Relaxed structures: ZrNbTe4

One point defect at a time was put into ZrNbTe4: Zr-on-Nb antisite; Te-on-Nb antisite. The perfect cell has 36 atoms. Its lattice was held, and the atoms relaxed.

A neutral Zr-on-Nb antisite in ZrNbTe4 (C2/m), 36-atom cell, relaxed in r2SCAN+D3(BJ):
{"group": "C2/m", "cell": {"a": 15.081, "b": 11.452, "c": 13.241, "beta": 116.12}, "sites": [["Nb", "2c", 0, 0, 0.5], ["Nb", "4g", 0, 0.3387, 0], ["Nb", "4h", 0, 0.338, 0.5], ["Te", "4i", 0.1333, 0.5, 0.4859], ["Te", "4i", 0.1337, 0, 0.7299], ["Te", "4i", 0.134, 0.5, 0.9858], ["Te", "4i", 0.1347, 0, 0.2355], ["Te", "8j", 0.1316, 0.1678, 0.4869], ["Te", "8j", 0.1328, 0.1715, 0.9843], ["Te", "8j", 0.1338, 0.3345, 0.231], ["Te", "8j", 0.1349, 0.3339, 0.7303], ["Zr", "2a", 0, 0, 0], ["Zr", "4i", 0.0008, 0.5, 0.7504], ["Zr", "8j", 0, 0.1687, 0.7476]]}

A neutral Zr-on-Nb antisite in ZrNbTe4 (C2/m), 36-atom cell, relaxed in rVV10:
{"group": "C2/m", "cell": {"a": 15.193, "b": 11.595, "c": 13.401, "beta": 116.21}, "sites": [["Nb", "2c", 0, 0, 0.5], ["Nb", "4g", 0, 0.3396, 0], ["Nb", "4h", 0, 0.3388, 0.5], ["Te", "4i", 0.1349, 0, 0.7307], ["Te", "4i", 0.1351, 0.5, 0.4864], ["Te", "4i", 0.1355, 0, 0.2359], ["Te", "4i", 0.136, 0.5, 0.9865], ["Te", "8j", 0.133, 0.1679, 0.4873], ["Te", "8j", 0.1339, 0.1715, 0.9848], ["Te", "8j", 0.1351, 0.3345, 0.2318], ["Te", "8j", 0.1365, 0.334, 0.7312], ["Zr", "2a", 0, 0, 0], ["Zr", "4i", 0.001, 0.5, 0.7505], ["Zr", "8j", 0.0002, 0.169, 0.7475]]}

A neutral Te-on-Nb antisite in ZrNbTe4 (C2/m), 36-atom cell, relaxed in r2SCAN+D3(BJ):
{"group": "C2/m", "cell": {"a": 15.081, "b": 11.452, "c": 13.241, "beta": 116.12}, "sites": [["Nb", "2c", 0, 0, 0.5], ["Nb", "4g", 0, 0.3621, 0], ["Nb", "4h", 0, 0.3343, 0.5], ["Te", "2a", 0, 0, 0], ["Te", "4i", 0.1331, 0, 0.7306], ["Te", "4i", 0.1331, 0.5, 0.4863], ["Te", "4i", 0.1343, 0, 0.242], ["Te", "4i", 0.1425, 0.5, 0.9833], ["Te", "8j", 0.1286, 0.1829, 0.9811], ["Te", "8j", 0.1326, 0.1673, 0.4896], ["Te", "8j", 0.1332, 0.3359, 0.2307], ["Te", "8j", 0.1367, 0.3353, 0.7293], ["Zr", "4i", 0.0017, 0.5, 0.7472], ["Zr", "8j", 0.0004, 0.172, 0.7449]]}

A neutral Te-on-Nb antisite in ZrNbTe4 (C2/m), 36-atom cell, relaxed in rVV10:
{"group": "C2/m", "cell": {"a": 15.193, "b": 11.595, "c": 13.401, "beta": 116.21}, "sites": [["Nb", "2c", 0, 0, 0.5], ["Nb", "4g", 0, 0.3633, 0], ["Nb", "4h", 0, 0.3356, 0.5], ["Te", "2a", 0, 0, 0], ["Te", "4i", 0.1345, 0, 0.7314], ["Te", "4i", 0.1347, 0.5, 0.4862], ["Te", "4i", 0.1354, 0, 0.2446], ["Te", "4i", 0.145, 0.5, 0.9842], ["Te", "8j", 0.1304, 0.1844, 0.9812], ["Te", "8j", 0.134, 0.1677, 0.4903], ["Te", "8j", 0.1343, 0.3357, 0.2313], ["Te", "8j", 0.1386, 0.3358, 0.73], ["Zr", "4i", 0.0023, 0.5, 0.7484], ["Zr", "8j", 0.0008, 0.1729, 0.7443]]}
